Relaxed point defects in Ca3MoO6 (R-3)

Each is one defect in a periodic cell, named by the atoms that it adds and removes. Nearby atoms may have rearranged, and its site needn't be the most stable one. Unless it was free, the lattice is the bulk crystal's, which may come from another functional.

One interstitial O atom (Ca24Mo8O49, charge +2), relaxed in HSE06:
81
Lattice="0 0 -10.9386 -9.3468 5.3964 -3.6462 9.3468 5.3964 -3.6462" pbc="T T T"
O 0.559 9.377 -17.21
Ca -1.595 9.057 -16.303
O -4.051 6.618 -15.355
O 3.075 8.315 -15.358
O -0.515 7.247 -15.326
O 0.027 8.404 -14.646
Mo 0.095 5.232 -14.345
O -1.009 9.181 -14.021
O 7.796 5.708 -13.556
O 0.619 3.838 -13.384
O -1.494 5.526 -13.409
O 0.985 6.455 -13.287
Ca -3.825 5.89 -13.172
Ca 5.513 5.972 -13.237
Ca 2.326 8.404 -13.194
Ca -7.056 5.046 -12.352
Ca -1.528 3.444 -12.263
Ca -0.906 7.503 -12.265
Ca 2.442 5.03 -12.205
O 3.728 6.884 -12.079
O -3.165 7.861 -12.076
O -5.647 6.854 -12.038
O 5.655 4.01 -11.797
O 0.55 9.313 -11.752
O 3.126 2.889 -11.657
O -3.699 3.928 -11.71
Mo 4.658 8.088 -10.94
O -0.996 4.123 -10.147
O -7.801 5.198 -10.124
O 1.588 5.16 -10.118
O -0.607 6.872 -10.135
O 0.935 1.22 -9.868
O -4.094 6.658 -9.821
O 5.246 6.655 -9.818
O 3.137 8.291 -9.817
Ca 6.057 4.481 -9.614
Ca 2.323 3.02 -9.485
Ca -3.228 4.53 -9.526
Ca 0.864 8.577 -9.513
Mo -0.014 5.384 -9.091
Ca -0.878 2.173 -8.687
Ca 3.214 6.243 -8.674
Ca -6.038 6.279 -8.68
Ca -2.358 7.735 -8.725
O -3.152 2.485 -8.401
O -5.275 4.12 -8.414
O 4.094 4.108 -8.441
O -0.98 9.567 -8.434
O 7.752 5.502 -8.224
O 0.585 3.879 -8.061
O -1.586 5.607 -8.035
O 0.968 6.637 -8.03
Mo 4.661 2.691 -7.302
O -3.1 7.832 -6.555
O -0.548 1.463 -6.48
O -5.656 6.811 -6.507
O 3.655 6.819 -6.508
O 3.122 2.918 -6.164
O -3.729 3.913 -6.158
O 5.595 3.899 -6.177
Ca 7.003 5.693 -5.956
Ca 0.869 3.332 -5.935
Ca -2.399 5.723 -5.893
Ca 1.483 7.288 -5.892
Mo -4.682 8.081 -5.471
Mo 4.659 8.084 -5.483
Mo 0.139 0.142 -5.311
Ca -2.381 2.374 -5.073
Ca -5.536 4.843 -5.035
Ca 3.792 4.878 -5.043
O -0.925 4.351 -4.765
O -7.81 5.155 -4.813
O 1.465 5.267 -4.709
O 5.278 6.589 -4.463
O 1.008 1.322 -4.31
O -3.097 2.454 -2.903
O 4.029 4.148 -2.873
O -5.289 4.176 -2.868
Ca 1.558 1.805 -2.108
O -0.558 1.392 -1.257
Mo 0.003 0.019 -0.064

One interstitial O atom (Ca24Mo8O49, charge +1, atomic moments summing to 0.9 μB), loosely relaxed in HSE06:
81
Lattice="0 0 -10.9386 -9.3468 5.3964 -3.6462 9.3468 5.3964 -3.6462" pbc="T T T"
O 0.6 9.345 -17.146
Ca -1.516 8.823 -16.253
O -4.07 6.587 -15.36
O 5.271 6.594 -15.352
O 3.078 8.324 -15.34
O -0.081 8.771 -14.409
O -0.91 9.734 -14.023
O -1.547 5.582 -13.47
O 7.821 5.595 -13.456
O 0.567 3.938 -13.446
O 0.913 6.555 -13.444
Ca -3.816 5.892 -13.189
Ca 5.542 5.904 -13.18
Ca 2.273 8.438 -13.202
Ca -1.469 3.514 -12.362
Ca 2.316 5.056 -12.354
Ca -7.036 5.051 -12.314
Ca -0.879 7.423 -12.25
O -5.617 6.872 -12.062
O 3.702 6.88 -12.093
O -3.135 7.9 -12.106
O 5.732 3.91 -11.751
O 3.119 2.94 -11.668
O -3.682 3.942 -11.727
O 0.496 9.351 -11.746
Mo -4.665 8.089 -10.952
Mo 4.633 8.078 -10.963
O -0.978 4.11 -10.173
O 1.575 5.16 -10.165
O -0.6 6.877 -10.138
O -7.728 5.31 -10.023
O -4.067 6.647 -9.851
O 0.948 1.205 -9.818
O 5.211 6.635 -9.831
O 3.109 8.286 -9.836
Ca -3.215 4.498 -9.559
Ca 6.024 4.523 -9.589
Ca 2.341 3.03 -9.514
Ca 0.848 8.59 -9.503
Mo -0.001 5.361 -9.107
Ca -0.873 2.153 -8.677
Ca 3.198 6.248 -8.681
Ca -2.344 7.716 -8.73
Ca -6.002 6.292 -8.637
O -3.153 2.465 -8.401
O -5.262 4.117 -8.428
O 4.088 4.118 -8.426
O -0.974 9.546 -8.384
O 0.604 3.876 -8.07
O -1.599 5.57 -8.084
O 7.774 5.595 -8.13
O 0.971 6.626 -8.05
Mo -0.002 10.781 -7.29
O -3.135 7.784 -6.582
O -5.698 6.801 -6.46
O 3.669 6.814 -6.499
O -0.527 1.515 -6.433
O 3.176 2.903 -6.159
O -3.768 3.879 -6.159
O 5.63 3.896 -6.186
Ca 0.911 3.309 -5.917
Ca -2.353 5.649 -5.918
Ca 7.009 5.715 -5.886
Ca 1.46 7.218 -5.865
Mo -4.676 8.061 -5.461
Mo 4.66 8.08 -5.463
Mo 0.156 0.23 -5.24
Ca -2.411 2.35 -5.053
Ca -5.56 4.844 -5.034
Ca 3.821 4.872 -5.031
O -0.606 6.676 -4.873
O -7.836 5.167 -4.783
O -0.941 4.088 -4.747
O 1.548 5.163 -4.74
O 1.058 1.391 -4.244
Mo -0.022 5.351 -3.658
O -3.11 2.437 -2.881
O -5.293 4.171 -2.857
O 4.084 4.153 -2.857
Ca 1.498 1.893 -2.064
O -0.592 1.398 -1.131

One interstitial O atom (Ca24Mo8O49), loosely relaxed in HSE06:
81
Lattice="0 0 -10.9386 -9.3468 5.3964 -3.6462 9.3468 5.3964 -3.6462" pbc="T T T"
O 0.598 9.336 -17.164
Mo 4.659 8.086 -16.4
Ca -1.428 8.856 -16.04
O -4.058 6.57 -15.361
O 5.27 6.598 -15.349
O 3.079 8.319 -15.344
O -0.166 8.619 -14.207
O -0.968 9.8 -13.931
O 0.568 3.901 -13.463
O -1.536 5.586 -13.48
O 7.822 5.58 -13.456
O 0.954 6.484 -13.441
Ca -3.811 5.888 -13.184
Ca 5.546 5.887 -13.177
Ca 2.178 8.446 -13.234
Ca -1.458 3.523 -12.365
Ca 2.33 5.015 -12.359
Ca -7.06 5.045 -12.305
Ca -0.873 7.504 -12.333
O -5.618 6.864 -12.056
O 3.691 6.872 -12.099
O -3.139 7.888 -12.097
O 3.114 2.905 -11.686
O -3.681 3.95 -11.724
O 5.698 3.91 -11.717
O 0.51 9.406 -11.688
Mo -4.661 8.09 -10.954
Mo 4.615 8.078 -10.987
O -0.984 4.107 -10.176
O 1.585 5.149 -10.176
O -0.587 6.872 -10.161
O -7.747 5.305 -10.063
O 0.94 1.195 -9.805
O 5.211 6.642 -9.846
O -4.069 6.652 -9.835
O 3.109 8.287 -9.834
Ca -3.219 4.507 -9.554
Ca 6.108 4.549 -9.56
Ca 2.345 3.017 -9.529
Ca 0.851 8.598 -9.511
Mo 0.001 5.369 -9.13
Ca -0.874 2.151 -8.663
Ca 3.208 6.239 -8.693
Ca -6.045 6.28 -8.665
Ca -2.338 7.728 -8.712
O -5.29 4.107 -8.451
O -3.165 2.464 -8.424
O 4.097 4.113 -8.431
O -0.968 9.561 -8.419
O 0.609 3.882 -8.084
O -1.594 5.582 -8.09
O 7.766 5.672 -8.07
O 0.981 6.624 -8.063
Mo -0.013 10.771 -7.29
O -5.667 6.797 -6.484
O 3.678 6.815 -6.507
O -3.092 7.81 -6.541
O -0.576 1.58 -6.428
O 3.173 2.908 -6.172
O -3.772 3.895 -6.194
O 5.635 3.9 -6.182
Ca 0.899 3.293 -5.914
Ca -2.335 5.659 -5.918
Ca 7.01 5.731 -5.883
Ca 1.459 7.212 -5.871
Mo -4.645 8.057 -5.462
Mo 0.105 0.213 -5.296
Ca -2.412 2.369 -5.064
Ca -5.555 4.848 -5.043
Ca 3.823 4.867 -5.036
O -0.57 6.651 -4.892
O 1.563 5.149 -4.754
O -7.83 5.171 -4.783
O -0.948 4.088 -4.747
O 1.062 1.4 -4.322
Mo -0.006 5.344 -3.658
O -3.111 2.459 -2.876
O 4.096 4.147 -2.865
O -5.297 4.174 -2.857
Ca 1.495 1.861 -2.126
O -0.588 1.406 -1.124

One interstitial O atom (Ca24Mo8O49, charge -1, atomic moments summing to 0.9 μB), loosely relaxed in HSE06:
81
Lattice="0 0 -10.9386 -9.3468 5.3964 -3.6462 9.3468 5.3964 -3.6462" pbc="T T T"
Mo -4.638 8.099 -16.39
Ca -1.338 8.94 -15.922
O -4.071 6.595 -15.354
O 0.811 8.87 -15.348
O 3.4 8.329 -15.184
O -1.052 9.557 -13.692
O -1.534 5.623 -13.452
O 7.868 5.566 -13.457
O 0.916 6.603 -13.468
O 0.577 3.971 -13.445
Ca -3.809 5.896 -13.173
Ca 5.569 5.902 -13.207
Ca 2.257 8.461 -13.241
Mo -4.621 2.704 -12.751
Ca -1.426 3.555 -12.354
Ca 2.316 5.062 -12.358
Ca -7.058 5.015 -12.305
Ca -0.877 7.583 -12.321
O 3.709 6.88 -12.09
O -5.634 6.866 -12.046
O -3.163 7.866 -12.047
O -3.575 4.022 -11.766
O 3.106 2.94 -11.698
O 5.695 3.95 -11.708
O 0.587 9.316 -11.69
Mo 4.632 8.078 -10.962
Mo -4.694 8.075 -10.924
O 1.579 5.158 -10.168
O -0.604 6.87 -10.152
O -0.979 4.094 -10.147
O -7.746 5.294 -10.045
O 0.955 1.171 -9.818
O 5.216 6.649 -9.822
O -4.111 6.656 -9.792
O 3.123 8.284 -9.81
Ca -3.235 4.515 -9.569
Ca 2.34 3.017 -9.539
Ca 6.109 4.546 -9.506
Ca 0.856 8.61 -9.502
Mo -0.004 5.374 -9.109
Ca -0.864 2.15 -8.688
Ca 3.208 6.241 -8.669
Ca -2.35 7.759 -8.7
Ca -6.143 6.261 -8.646
O -0.989 9.61 -8.497
O -3.158 2.47 -8.42
O -5.28 4.117 -8.414
O 4.066 4.113 -8.403
O 0.6 3.881 -8.065
O -1.611 5.6 -8.084
O 0.978 6.607 -8.051
O 7.724 5.675 -8.039
O -0.624 1.492 -6.514
O -5.648 6.838 -6.502
O 3.683 6.843 -6.485
O -3.084 7.861 -6.518
O 0.664 9.275 -6.529
O -3.759 3.899 -6.179
O 5.61 3.904 -6.179
O 3.14 2.907 -6.141
Ca 0.853 3.199 -5.869
Ca -2.359 5.693 -5.914
Ca 7.019 5.746 -5.909
Ca 1.443 7.217 -5.842
Mo -0.018 0.029 -5.422
Ca -2.372 2.355 -5.057
Ca -5.56 4.878 -5.05
Ca 3.822 4.885 -5.038
O -7.815 5.246 -4.881
O -0.657 6.702 -4.822
O -0.961 4.123 -4.748
O 1.532 5.166 -4.749
O 5.368 6.557 -4.458
O 0.936 1.309 -4.357
Mo -0.035 5.386 -3.656
O -3.031 2.496 -2.866
O -5.293 4.16 -2.865
O 4.085 4.188 -2.859
Ca 1.477 1.888 -2.246
O -0.568 1.439 -1.153
Mo 0.004 0.012 -0.071

One interstitial O atom (Ca24Mo8O49, charge -2), relaxed in HSE06:
81
Lattice="0 0 -10.9386 -9.3468 5.3964 -3.6462 9.3468 5.3964 -3.6462" pbc="T T T"
Ca -1.327 9.104 -15.883
O 5.228 6.63 -15.355
O 3.04 8.32 -15.371
O -4.056 6.621 -15.336
Mo -0.006 5.445 -14.557
O 7.798 5.61 -13.671
O -1.173 9.313 -13.637
O 0.586 3.982 -13.466
O -1.538 5.617 -13.436
O 0.948 6.608 -13.411
Ca -3.845 5.897 -13.153
Ca 5.551 5.908 -13.215
Ca 2.371 8.42 -13.103
Mo -4.709 2.72 -12.747
Mo 4.71 2.72 -12.747
Ca 2.34 5.042 -12.352
Ca -1.456 3.53 -12.342
Ca -0.885 7.586 -12.286
Ca -7.218 5.09 -12.238
O 3.763 6.848 -12.042
O -5.686 6.872 -12.037
O -3.204 7.826 -12.027
O 0.603 9.293 -11.834
O 3.132 2.953 -11.705
O -3.704 3.97 -11.689
O 5.689 4.003 -11.728
Mo -4.711 8.065 -10.911
O -0.982 4.11 -10.159
O 1.59 5.163 -10.179
O -0.609 6.849 -10.137
O 0.96 1.237 -10.027
O -7.476 5.118 -9.992
O -4.093 6.654 -9.789
O 5.248 6.669 -9.763
O 3.154 8.296 -9.824
Ca 0.869 8.66 -9.696
Ca 2.341 3.033 -9.567
Ca -3.185 4.516 -9.507
Ca 6.106 4.53 -9.461
Mo 0.001 5.355 -9.1
Ca 3.199 6.247 -8.705
Ca -2.328 7.766 -8.699
Ca -0.798 1.997 -8.592
Ca -6.125 6.233 -8.639
O -0.938 9.575 -8.594
O -3.107 2.431 -8.392
O -5.175 4.104 -8.381
O 4.051 4.111 -8.397
O 7.743 5.626 -8.19
O 0.624 3.867 -8.079
O 0.993 6.608 -8.062
O -1.583 5.601 -8.041
O 0.001 0.002 -7.739
Mo -4.627 2.679 -7.265
O -5.629 6.84 -6.49
O 3.677 6.834 -6.531
O -3.07 7.886 -6.517
O 0.591 9.345 -6.379
O -0.694 1.758 -6.344
O 5.607 3.913 -6.176
O 3.15 2.915 -6.12
O -3.714 3.921 -6.144
Ca 7.064 5.711 -6.051
Ca -2.317 5.778 -5.859
Ca 1.456 7.25 -5.923
Mo 0 0.001 -5.843
Ca 0.87 3.243 -5.813
Ca -5.56 4.892 -5.053
Ca 3.813 4.9 -5.06
Ca -2.334 2.371 -4.993
O -7.821 5.192 -4.947
O -0.965 4.258 -4.733
O 1.537 5.23 -4.748
O -0.55 6.886 -4.745
O 0.999 1.272 -4.545
O -5.295 4.19 -2.87
O 4.08 4.192 -2.886
O -3.107 2.5 -2.843
Ca 1.413 1.82 -2.406
O -0.585 1.421 -1.303
Mo 0 0 -0.137

O in place of one Ca atom (Ca23Mo8O49, charge +3, atomic moments summing to 0.9 μB), loosely relaxed in r2SCAN:
80
Lattice="0 0 -10.9386 -9.3468 5.3964 -3.6462 9.3468 5.3964 -3.6462" pbc="T T T"
O 0.521 9.429 -17.091
Mo 4.667 8.082 -16.371
Ca -1.492 8.909 -15.928
O 3.04 8.306 -15.352
O -4.043 6.601 -15.347
O 5.308 6.592 -15.347
Mo 0.009 5.38 -14.563
O -0.954 9.544 -13.752
O 7.673 5.357 -13.675
O 0.577 3.901 -13.49
O -1.553 5.552 -13.47
O 0.931 6.576 -13.384
Ca -3.823 5.87 -13.169
Ca 2.444 8.3 -13.195
Ca 5.527 5.906 -13.142
Mo 0.12 10.539 -12.574
Ca -1.474 3.512 -12.354
Ca -6.997 4.981 -12.366
Ca -0.938 7.488 -12.417
Ca 2.317 5 -12.311
O -5.681 6.848 -12.079
O -3.157 7.869 -12.111
O 3.689 6.809 -11.985
O 3.034 2.852 -11.701
O -3.691 3.946 -11.676
O 5.642 3.956 -11.681
O 0.662 9.165 -11.59
Mo -4.672 8.057 -10.952
Mo 4.71 8.067 -10.931
O -0.923 4.293 -10.28
O -7.843 5.164 -10.165
O -0.601 7.052 -10.208
O 1.598 5.129 -10.057
O -4.056 6.605 -9.855
O 5.274 6.685 -9.709
O 3.171 8.317 -9.724
Ca 2.437 3.043 -9.569
Ca -3.163 4.41 -9.484
Ca 6.097 4.571 -9.536
Ca 1.033 8.553 -9.405
Mo -0.096 5.575 -9.302
O 0.581 1.485 -9.24
Ca -6.038 6.211 -8.69
Ca 3.25 6.248 -8.655
Ca -2.454 7.743 -8.686
O -0.956 9.503 -8.693
O -5.273 4.08 -8.454
O -0.402 1.488 -8.431
O -3.18 2.405 -8.359
O 4.078 4.105 -8.421
O 7.832 5.784 -8.226
O -1.542 5.621 -8.105
O 0.56 3.664 -7.992
O 0.976 6.613 -8.048
O -0.48 2.915 -7.642
Mo -0.241 10.596 -7.465
O -5.67 6.795 -6.523
O 3.703 6.793 -6.481
O -3.068 7.87 -6.517
O 5.643 3.91 -6.201
O -3.722 3.976 -6.19
O 3.178 2.88 -6.121
Ca 6.924 5.779 -6.006
Ca -2.3 5.744 -5.888
Ca 1.453 7.229 -5.878
Ca 1.002 3.248 -5.691
Mo -4.669 8.075 -5.463
Ca -2.447 2.506 -4.992
Ca -5.52 4.89 -5.034
Ca 3.844 4.873 -5.022
O -0.898 4.172 -4.833
O 1.577 5.211 -4.737
O -0.567 6.839 -4.732
O -7.817 5.229 -4.579
O 0.949 1.251 -4.492
O -3.063 2.5 -2.863
O -5.293 4.169 -2.853
O 4.046 4.171 -2.839
Ca 1.482 1.814 -2.217
O -0.567 1.406 -1.057

O in place of one Ca atom (Ca23Mo8O49, charge +3, atomic moments summing to 0.9 μB), loosely relaxed in HSE06:
80
Lattice="0 0 -10.9386 -9.3468 5.3964 -3.6462 9.3468 5.3964 -3.6462" pbc="T T T"
O 0.532 9.45 -17.097
Mo 4.667 8.075 -16.369
Ca -1.48 8.9 -15.928
O 5.29 6.593 -15.352
O 3.055 8.312 -15.353
O -4.065 6.608 -15.348
Mo 0.004 5.377 -14.563
O 7.687 5.339 -13.688
O -0.956 9.545 -13.748
O 0.574 3.91 -13.494
O -1.543 5.552 -13.47
O 0.923 6.569 -13.401
Ca -3.819 5.875 -13.174
Ca 2.447 8.298 -13.201
Ca 5.536 5.902 -13.147
Mo 0.12 10.522 -12.575
Ca -1.471 3.504 -12.351
Ca -6.979 4.972 -12.358
Ca -0.939 7.487 -12.415
Ca 2.318 5.006 -12.312
O -5.672 6.861 -12.072
O -3.164 7.865 -12.089
O 3.692 6.819 -11.988
O 3.046 2.867 -11.704
O -3.693 3.916 -11.675
O 5.654 3.935 -11.686
O 0.645 9.177 -11.582
Mo -4.673 8.058 -10.95
Mo 4.709 8.068 -10.935
O -0.927 4.328 -10.29
O -7.87 5.144 -10.17
O -0.578 7.037 -10.216
O 1.587 5.124 -10.05
O -4.069 6.619 -9.853
O 5.272 6.688 -9.733
O 3.177 8.313 -9.737
Ca 2.458 3.057 -9.568
Ca -3.165 4.419 -9.493
Ca 6.096 4.567 -9.543
Ca 1.042 8.542 -9.42
Mo -0.091 5.581 -9.305
O 0.568 1.539 -9.205
Ca -6.04 6.214 -8.676
Ca 3.253 6.256 -8.651
Ca -2.463 7.74 -8.678
O -0.952 9.486 -8.681
O -0.399 1.542 -8.403
O -3.21 2.42 -8.37
O -5.275 4.081 -8.439
O 4.091 4.102 -8.413
O 7.845 5.795 -8.251
O -1.527 5.633 -8.114
O 0.975 6.621 -8.059
O 0.56 3.691 -7.979
O -0.468 2.941 -7.624
Mo -0.241 10.576 -7.477
O -5.675 6.815 -6.514
O 3.703 6.808 -6.476
O -3.086 7.847 -6.513
O 5.633 3.9 -6.198
O -3.727 3.961 -6.193
O 3.185 2.879 -6.133
Ca 6.919 5.765 -6.019
Ca -2.297 5.734 -5.898
Ca 1.448 7.221 -5.886
Ca 1.001 3.245 -5.687
Mo -4.665 8.072 -5.461
Ca -2.463 2.509 -4.979
Ca -5.525 4.881 -5.034
Ca 3.837 4.868 -5.015
O -0.901 4.174 -4.81
O 1.562 5.205 -4.733
O -0.565 6.822 -4.731
O -7.833 5.223 -4.6
O 0.947 1.238 -4.517
O -3.073 2.477 -2.853
O -5.271 4.16 -2.844
O 4.07 4.16 -2.835
Ca 1.482 1.815 -2.211
O -0.566 1.383 -1.044

O in place of one Ca atom (Ca23Mo8O49, charge +2), loosely relaxed in HSE06:
80
Lattice="0 0 -10.9386 -9.3468 5.3964 -3.6462 9.3468 5.3964 -3.6462" pbc="T T T"
O 0.524 9.35 -17.14
Mo -4.668 8.08 -16.383
Mo 4.64 8.085 -16.358
Ca -1.463 8.89 -15.925
O -4.074 6.609 -15.331
O 5.272 6.608 -15.324
O 3.034 8.321 -15.35
Mo -0.001 5.363 -14.552
O -0.948 9.522 -13.723
O 7.693 5.347 -13.634
O 0.567 3.919 -13.46
O -1.552 5.549 -13.462
O 0.918 6.574 -13.398
Ca -3.831 5.873 -13.154
Ca 2.444 8.306 -13.195
Ca 5.55 5.921 -13.122
Mo 0.111 10.53 -12.558
Ca -7.077 5.018 -12.362
Ca -1.493 3.492 -12.349
Ca 2.32 5.015 -12.298
Ca -0.929 7.455 -12.349
O -3.153 7.857 -12.068
O -5.657 6.847 -12.034
O 3.689 6.828 -11.985
O 3.062 2.884 -11.699
O -3.705 3.918 -11.663
O 5.671 3.935 -11.674
O 0.627 9.201 -11.534
Mo -4.68 8.062 -10.941
Mo 4.688 8.076 -10.912
O -0.962 4.403 -10.334
O -7.858 5.099 -10.132
O 1.582 5.144 -10.076
O -0.575 7.057 -10.14
O -4.062 6.631 -9.822
O 5.255 6.676 -9.732
O 3.153 8.313 -9.725
O 0.716 1.307 -9.555
Ca 2.383 3.013 -9.552
Ca -3.182 4.442 -9.483
Ca 6.1 4.55 -9.528
Mo -0.087 5.548 -9.267
Ca 1.008 8.559 -9.334
O -0.439 1.937 -8.961
Ca -6.045 6.234 -8.67
Ca 3.232 6.234 -8.653
Ca -2.434 7.762 -8.666
O -0.951 9.539 -8.608
O -5.295 4.097 -8.41
O 4.089 4.085 -8.41
O -3.224 2.455 -8.342
O 7.824 5.783 -8.24
O -1.54 5.604 -8.088
O 0.667 3.759 -8.043
O 0.989 6.609 -8.033
O -0.106 2.55 -7.806
Mo -0.212 10.658 -7.394
O -5.683 6.827 -6.506
O 3.696 6.803 -6.467
O -3.086 7.839 -6.5
O 5.635 3.91 -6.186
O -3.747 3.958 -6.156
O 3.187 2.892 -6.113
Ca 6.939 5.759 -5.982
Ca -2.309 5.726 -5.886
Ca 1.444 7.206 -5.873
Ca 0.979 3.268 -5.774
Ca -2.478 2.491 -4.968
Ca -5.542 4.89 -5.017
Ca 3.843 4.869 -4.998
O -0.906 4.154 -4.796
O 1.558 5.184 -4.714
O -0.574 6.8 -4.725
O -7.821 5.247 -4.6
O 0.935 1.26 -4.537
O -3.097 2.474 -2.848
O -5.288 4.168 -2.83
O 4.087 4.176 -2.821
Ca 1.466 1.821 -2.199
O -0.61 1.379 -1.114

O in place of one Ca atom (Ca23Mo8O49, charge +1, atomic moments summing to 0.9 μB), loosely relaxed in HSE06:
80
Lattice="0 0 -10.9386 -9.3468 5.3964 -3.6462 9.3468 5.3964 -3.6462" pbc="T T T"
O 0.533 9.243 -17.109
Mo -4.665 8.079 -16.384
Mo 4.649 8.07 -16.364
Ca -1.421 8.88 -15.951
O -4.076 6.603 -15.329
O 5.275 6.603 -15.324
O 3.046 8.308 -15.348
Mo -0.005 5.354 -14.549
O -0.938 9.481 -13.712
O 7.709 5.363 -13.567
O 0.578 3.926 -13.46
O -1.55 5.543 -13.454
O 0.917 6.578 -13.402
Ca 2.441 8.304 -13.206
Ca -3.835 5.858 -13.148
Ca 5.566 5.92 -13.122
Mo 0.118 10.519 -12.566
Ca -7.114 4.973 -12.418
Ca -1.487 3.472 -12.346
Ca 2.323 5.01 -12.307
Ca -0.923 7.451 -12.344
O -3.148 7.85 -12.077
O -5.658 6.84 -12.034
O 3.686 6.829 -11.991
O 3.068 2.89 -11.7
O -3.703 3.913 -11.661
O 5.674 3.929 -11.679
O 0.631 9.214 -11.513
Mo -4.675 8.057 -10.945
Mo 4.667 8.082 -10.911
O -0.963 4.408 -10.332
O -7.858 5.08 -10.143
O 1.583 5.129 -10.089
O -0.549 7.065 -10.141
O -4.053 6.639 -9.822
O 5.246 6.672 -9.741
O 3.139 8.315 -9.73
Ca 2.381 3.003 -9.553
O 0.7 1.333 -9.485
Ca -3.175 4.45 -9.484
Ca 6.105 4.543 -9.537
Mo -0.079 5.558 -9.27
Ca 0.966 8.616 -9.225
O -0.459 1.988 -8.94
Ca -6.042 6.238 -8.675
Ca 3.226 6.228 -8.661
Ca -2.398 7.817 -8.66
O -0.977 9.562 -8.628
O -5.304 4.101 -8.417
O 4.088 4.078 -8.431
O -3.236 2.466 -8.34
O 7.829 5.796 -8.288
O -1.538 5.616 -8.094
O 0.664 3.782 -8.02
O 1.002 6.578 -8.034
O -0.151 2.609 -7.783
O -5.679 6.829 -6.511
O 3.692 6.793 -6.472
O -3.092 7.826 -6.502
O 5.619 3.915 -6.211
O -3.757 3.958 -6.153
O 3.184 2.89 -6.119
Ca 7.011 5.745 -5.975
Ca -2.314 5.719 -5.895
Ca 1.434 7.201 -5.871
Ca 0.983 3.262 -5.765
Ca -2.487 2.485 -4.971
Ca -5.556 4.901 -5.009
Ca 3.85 4.873 -5.008
O -0.91 4.136 -4.794
O 1.56 5.172 -4.706
O -0.59 6.769 -4.723
O 0.945 1.255 -4.553
O -7.79 5.297 -4.546
Mo 9.143 5.351 -3.692
O -3.114 2.474 -2.86
O -5.284 4.161 -2.833
O 4.094 4.179 -2.826
Ca 1.438 1.807 -2.203
O -0.618 1.425 -1.248

One interstitial Mo atom (Ca24Mo9O48, charge +4, atomic moments summing to 1.8 μB), loosely relaxed in r2SCAN:
81
Lattice="0 0 -10.9386 -9.3468 5.3964 -3.6462 9.3468 5.3964 -3.6462" pbc="T T T"
O 0.511 9.396 -16.712
Ca -1.737 9.001 -16.51
O -4.07 6.633 -15.358
O 5.26 6.649 -15.411
O 2.421 8.271 -15.191
Mo 0.557 8.481 -14.843
O -0.943 9.369 -13.956
O -1.515 5.579 -13.505
O 7.768 5.777 -13.514
O 0.839 6.836 -13.526
O 0.635 3.995 -13.428
Ca -3.794 5.954 -13.2
Ca 5.495 5.992 -13.206
Ca 2.445 8.449 -12.749
Ca -6.898 5.089 -12.361
Ca -1.394 3.552 -12.279
Ca 2.411 5.084 -12.342
Ca -0.945 7.552 -12.229
O -5.611 6.902 -12.107
O -3.138 7.907 -12.139
O 3.796 6.848 -11.977
O -3.695 3.898 -11.773
O 5.634 3.986 -11.837
O 3.02 2.911 -11.735
O 0.553 9.329 -11.616
Mo 0.012 0.098 -10.894
O -0.969 4.078 -10.175
O -7.908 4.9 -10.232
O 1.586 5.146 -10.247
O -0.636 6.877 -10.15
O -4.05 6.634 -9.915
O 3.152 8.348 -9.877
O 0.962 1.217 -9.755
O 5.344 6.677 -9.769
Ca 6.137 4.494 -9.679
Ca -3.186 4.532 -9.57
Ca 2.362 3.057 -9.543
Ca 0.865 8.589 -9.468
Mo 0.015 5.365 -9.153
Ca 3.253 6.232 -8.846
Ca -2.354 7.672 -8.759
Ca -5.952 6.306 -8.665
Ca -0.847 2.209 -8.641
O 4.124 4.153 -8.466
O -3.089 2.509 -8.396
O -5.126 4.188 -8.377
O 1.075 6.674 -8.205
O -0.928 9.462 -8.152
O 0.673 3.919 -8.075
O 7.741 5.531 -8.149
O -1.538 5.573 -8.044
Mo 4.698 2.73 -7.34
Mo -4.551 2.729 -7.225
O -3.249 7.767 -6.679
O 3.761 6.842 -6.567
O -0.525 1.496 -6.487
O -5.744 6.741 -6.479
O 3.18 2.916 -6.17
O 5.668 3.906 -6.17
Ca 1.533 7.13 -6.171
Ca 0.957 3.251 -5.952
O -3.668 3.917 -6.046
Ca 7.108 5.589 -5.896
Ca -2.351 5.782 -5.895
Mo 0.048 0.066 -5.351
Ca -2.241 2.348 -5.153
Ca 3.838 4.87 -5.067
Ca -5.535 4.867 -5.04
O -0.898 4.264 -4.832
O 1.542 5.233 -4.764
O -0.474 7.044 -4.793
O -7.806 5.123 -4.651
O 1.084 1.271 -4.44
Mo 0.034 5.29 -3.618
O -2.87 2.421 -2.958
O 4.001 4.185 -2.911
O -5.277 4.105 -2.84
Ca 1.503 1.81 -2.212
Mo -4.405 2.629 -2.051
Mo 4.59 2.68 -1.851
O -0.543 1.393 -1.189
